Relaxed structures from a DFT study of these cases, among others:
- the reaction MgCl* + F* + HCl(g) → MgCl2* + HF(g) at a top Mg atom (originally bonded to 5 F) on MgF2(110)
- the reaction MgCl2* → Mg vacancy + MgCl2(g) at a top Mg atom (originally bonded to 5 F) on MgF2(110)
- the reaction Mg* + 2 F* → Mg vacancy + MgF2(g) at a top Mg atom (originally bonded to 5 F) on MgF2(110)
- the reaction Mg* + 2 F* + 2 HCl(g) → Mg vacancy + MgCl2(g) + 2 HF(g) at a top Mg atom (originally bonded to 5 F) on MgF2(110)
- the vacancy left by removing a top Mg atom (originally bonded to 5 F) and 2 F on MgF2(110)
- the etch reaction MgF2(s) + 2 HCl(g) → MgCl2(g) + 2 HF(g) of bulk MgF2 (P42/mnm)
- the reaction MgCl* + F* + SiCl4(g) → MgCl2* + SiFCl3(g) at a top Mg atom (originally bonded to 5 F) on MgF2(110)
- the reaction Mg* + 2 F* + 2 SiCl4(g) → Mg vacancy + MgCl2(g) + 2 SiFCl3(g) at a top Mg atom (originally bonded to 5 F) on MgF2(110)

They can include metastable forms and reference structures, such as a clean host or a free molecule. Learned potentials proposed many of the starting structures, and made any amorphous part.

A slab (Cl2F94Mg48), relaxed in r2SCAN+rVV10 with the first 40 atoms held:
144
Lattice="13.0206 0 0 6.5103 12.1487 0 0 0 30" pbc="T T F"
F 0.002 -0.001 6
F 6.512 -0.001 6
F 6.512 3.036 6
F 13.023 3.036 6
F 6.512 6.074 6
F 13.022 6.073 6
F 6.512 9.111 6
F 13.022 9.111 6
Mg 6.51 1.518 7.135
Mg 13.02 1.518 7.135
Mg 6.51 4.555 7.135
Mg 13.02 4.555 7.135
Mg 6.51 7.592 7.135
Mg 13.02 7.592 7.135
Mg 6.51 10.629 7.135
Mg 13.02 10.629 7.135
F 2.028 1.517 7.167
F 4.482 1.518 7.162
F 8.538 1.517 7.167
F 10.992 1.518 7.162
F 4.481 4.555 7.162
F 8.538 4.554 7.167
F 10.992 4.554 7.162
F 15.048 4.555 7.167
F 4.481 7.592 7.163
F 8.538 7.591 7.167
F 10.992 7.591 7.162
F 15.048 7.592 7.167
F 8.538 10.629 7.167
F 10.992 10.629 7.162
F 15.048 10.629 7.167
F 17.503 10.629 7.162
Mg 3.255 -0.001 7.346
Mg 9.765 -0.001 7.346
Mg 3.255 3.036 7.346
Mg 9.765 3.036 7.346
Mg 3.255 6.074 7.346
Mg 9.765 6.073 7.346
Mg 9.765 9.11 7.346
Mg 16.275 9.111 7.346
F 6.501 0.003 8.542
F 6.498 6.07 8.544
F 13.004 6.067 8.549
F 6.486 9.113 8.545
F 12.993 9.111 8.543
F 13.007 0.002 8.556
F 6.499 3.038 8.556
F 13.004 3.034 8.557
F 16.322 9.12 9.25
F 3.299 0.013 9.267
F 9.797 0.007 9.259
F 3.304 3.032 9.281
F 9.8 3.036 9.26
F 3.297 6.055 9.256
F 9.798 6.066 9.257
F 9.805 9.109 9.252
Mg 0.037 0.007 10.546
F 1.324 1.523 10.495
F 7.824 1.526 10.501
Mg 9.783 1.52 10.536
Mg 6.536 3.04 10.538
F 14.334 4.544 10.497
F 7.825 4.555 10.496
Mg 9.785 4.554 10.533
Mg 6.537 6.086 10.513
Mg 13.049 6.066 10.532
F 7.824 7.607 10.459
Mg 9.777 7.588 10.522
F 14.325 7.595 10.457
Mg 16.28 7.596 10.503
Mg 6.521 9.117 10.523
Mg 13.032 9.103 10.522
F 7.816 10.624 10.478
Mg 9.77 10.626 10.521
F 14.336 10.611 10.455
Mg 16.29 10.633 10.528
Mg 13.054 12.136 10.507
Mg 3.281 1.524 10.591
F 5.247 1.515 10.593
F 11.741 1.518 10.596
Mg 13.053 3.031 10.551
Mg 3.269 4.545 10.572
F 11.742 4.545 10.591
F 5.239 4.557 10.603
F 5.223 7.594 10.563
F 11.735 7.577 10.57
F 11.734 10.631 10.574
F 18.249 10.649 10.585
F 9.707 0 11.803
F 9.721 3.041 11.808
F 9.723 6.075 11.802
F 16.188 6.114 11.772
F 9.743 9.098 11.792
F 16.239 9.109 11.786
F 9.666 12.107 11.812
F 3.224 3.043 11.879
F 0.15 0.044 12.548
F 6.693 6.14 12.482
F 13.146 6.054 12.516
F 6.602 9.131 12.503
F 13.123 9.077 12.503
F 13.222 12.074 12.474
F 13.158 3.001 12.555
F 6.668 3.06 12.578
F 4.621 1.409 13.382
F 4.616 4.758 13.527
Mg 9.82 3.052 13.717
Mg 9.79 6.071 13.713
Mg 16.273 6.113 13.676
Mg 9.795 9.078 13.702
Mg 16.319 9.115 13.696
F 17.538 10.624 13.747
Mg 9.928 12.064 13.716
Mg 16.29 12.138 13.714
Mg 6.553 1.429 13.817
F 10.981 1.508 13.752
Mg 3.649 3.103 13.828
F 11.032 4.584 13.769
F 4.525 7.608 13.817
F 11.038 7.568 13.839
F 11.083 10.532 13.784
Mg 13.114 4.534 13.937
Mg 6.569 4.666 13.852
Mg 6.549 7.641 13.912
Mg 13.06 7.564 13.929
F 15.083 7.621 13.945
Mg 6.552 10.649 13.92
Mg 13.087 10.563 13.91
F 8.552 1.543 14.015
Mg 12.945 1.521 13.99
F 8.569 4.534 14.019
F 15.195 4.533 14.022
F 8.58 7.588 13.957
F 8.601 10.606 13.951
F 15.097 10.62 13.995
Cl 2.269 1.524 15.004
F 6.532 6.126 15.042
F 12.934 12.106 14.996
F 12.741 3.062 15.073
F 13.052 6.051 15.063
F 6.493 9.14 15.058
F 13.022 9.074 15.07
F 19.273 12.123 15.069
Cl 5.816 3.035 15.518

A slab (Cl2F94Mg48), relaxed in r2SCAN+rVV10 with the first 40 atoms held:
144
Lattice="13.0206 0 0 6.5103 12.1487 0 0 0 30" pbc="T T F"
F 0.002 -0.001 6
F 6.512 -0.001 6
F 6.512 3.036 6
F 13.023 3.036 6
F 6.512 6.074 6
F 13.022 6.073 6
F 6.512 9.111 6
F 13.022 9.111 6
Mg 6.51 1.518 7.135
Mg 13.02 1.518 7.135
Mg 6.51 4.555 7.135
Mg 13.02 4.555 7.135
Mg 6.51 7.592 7.135
Mg 13.02 7.592 7.135
Mg 6.51 10.629 7.135
Mg 13.02 10.629 7.135
F 2.028 1.517 7.167
F 4.482 1.518 7.162
F 8.538 1.517 7.167
F 10.992 1.518 7.162
F 4.481 4.555 7.162
F 8.538 4.554 7.167
F 10.992 4.554 7.162
F 15.048 4.555 7.167
F 4.481 7.592 7.163
F 8.538 7.591 7.167
F 10.992 7.591 7.162
F 15.048 7.592 7.167
F 8.538 10.629 7.167
F 10.992 10.629 7.162
F 15.048 10.629 7.167
F 17.503 10.629 7.162
Mg 3.255 -0.001 7.346
Mg 9.765 -0.001 7.346
Mg 3.255 3.036 7.346
Mg 9.765 3.036 7.346
Mg 3.255 6.074 7.346
Mg 9.765 6.073 7.346
Mg 9.765 9.11 7.346
Mg 16.275 9.111 7.346
F 6.496 3.036 8.534
F 6.492 6.074 8.538
F 6.476 9.113 8.546
F 12.986 9.108 8.546
F 13.002 12.147 8.538
F 13.005 0.007 8.559
F 13.003 3.036 8.567
F 13.004 6.065 8.559
F 9.82 9.105 9.248
F 16.33 9.116 9.249
F 3.3 0.023 9.265
F 9.82 0.003 9.255
F 3.306 3.036 9.297
F 9.823 3.036 9.256
F 3.3 6.049 9.265
F 9.82 6.069 9.255
F 7.835 1.512 10.443
F 7.835 4.561 10.443
F 7.828 7.611 10.433
F 14.338 10.611 10.434
Mg 0.042 0.009 10.549
F 1.326 1.532 10.512
Mg 9.79 1.517 10.526
Mg 6.555 3.036 10.491
F 14.347 4.541 10.512
Mg 9.79 4.555 10.526
Mg 6.549 6.087 10.503
Mg 13.063 6.063 10.549
Mg 9.781 7.587 10.521
F 14.324 7.598 10.458
Mg 16.277 7.596 10.502
Mg 6.523 9.116 10.526
Mg 13.034 9.105 10.526
F 7.813 10.623 10.458
Mg 9.767 10.625 10.501
Mg 16.292 10.634 10.521
Mg 13.059 12.134 10.503
Mg 3.284 1.532 10.609
F 5.254 1.516 10.588
F 11.748 1.524 10.619
Mg 13.062 3.036 10.57
Mg 3.284 4.54 10.609
F 11.748 4.548 10.619
F 5.254 4.556 10.589
F 5.224 7.588 10.584
F 11.741 7.572 10.601
F 11.734 10.633 10.584
F 18.251 10.649 10.601
F 9.689 0.001 11.797
F 9.69 3.036 11.793
F 9.689 6.072 11.797
F 16.157 6.129 11.791
F 9.715 9.103 11.779
F 16.225 9.119 11.78
F 9.647 12.092 11.791
F 3.24 3.036 11.939
F 6.763 3.036 12.477
F 6.758 6.142 12.472
F 6.64 9.121 12.507
F 13.15 9.1 12.507
F 13.268 12.079 12.472
F 0.164 0.042 12.551
F 13.179 3.036 12.596
F 13.185 6.03 12.551
F 4.656 1.313 13.339
F 4.656 4.759 13.339
F 10.98 1.507 13.694
Mg 9.797 3.036 13.698
F 10.98 4.565 13.693
Mg 9.785 6.074 13.707
Mg 3.402 6.198 13.681
F 11.028 7.588 13.728
Mg 9.784 9.07 13.687
Mg 16.294 9.151 13.687
F 17.539 10.633 13.729
Mg 9.912 12.023 13.681
Mg 16.295 12.147 13.707
Mg 6.564 1.463 13.784
Mg 6.564 4.609 13.784
F 4.574 7.705 13.78
F 11.085 10.516 13.779
Mg 3.901 3.036 13.894
Mg 6.574 7.624 13.927
Mg 13.06 7.582 13.923
F 15.102 7.642 13.941
Mg 6.55 10.639 13.923
F 8.591 10.58 13.941
Mg 13.084 10.597 13.926
Mg 12.952 1.52 13.993
Mg 12.952 4.552 13.993
F 8.584 7.569 14.03
F 15.095 10.652 14.03
F 8.549 1.554 14.06
F 8.55 4.519 14.06
F 5.796 3.036 14.771
F 6.413 0.022 15.001
Cl 2.307 1.448 14.986
Cl 15.327 4.625 14.986
F 6.413 6.05 15.001
F 12.616 3.036 15.089
F 12.739 6.101 15.065
F 6.512 9.129 15.068
F 13.021 9.092 15.068
F 19.25 12.12 15.066
